Relaxed structures from a DFT study of gaseous SnS; name: tin monosulfide

They can include metastable forms and fragments. An ion may have rearranged or come apart. Learned potentials proposed many of the starting structures.

The neutral form of SnS (1 S and 1 Sn atoms, singlet), relaxed in ωB97X-D3(BJ):
2
pbc="F F F"
Sn 0.503 -0.604 -0.756
S -0.503 0.604 0.756

The cation of SnS (1 S and 1 Sn atoms, charge +1, doublet), relaxed in ωB97X-D3(BJ):
2
pbc="F F F"
Sn 0.565 -0.634 -0.805
S -0.565 0.634 0.805

The anion of SnS (1 S and 1 Sn atoms, charge -1, doublet), relaxed in ωB97X-D3(BJ):
2
pbc="F F F"
Sn 0.55 -0.617 -0.783
S -0.55 0.617 0.783
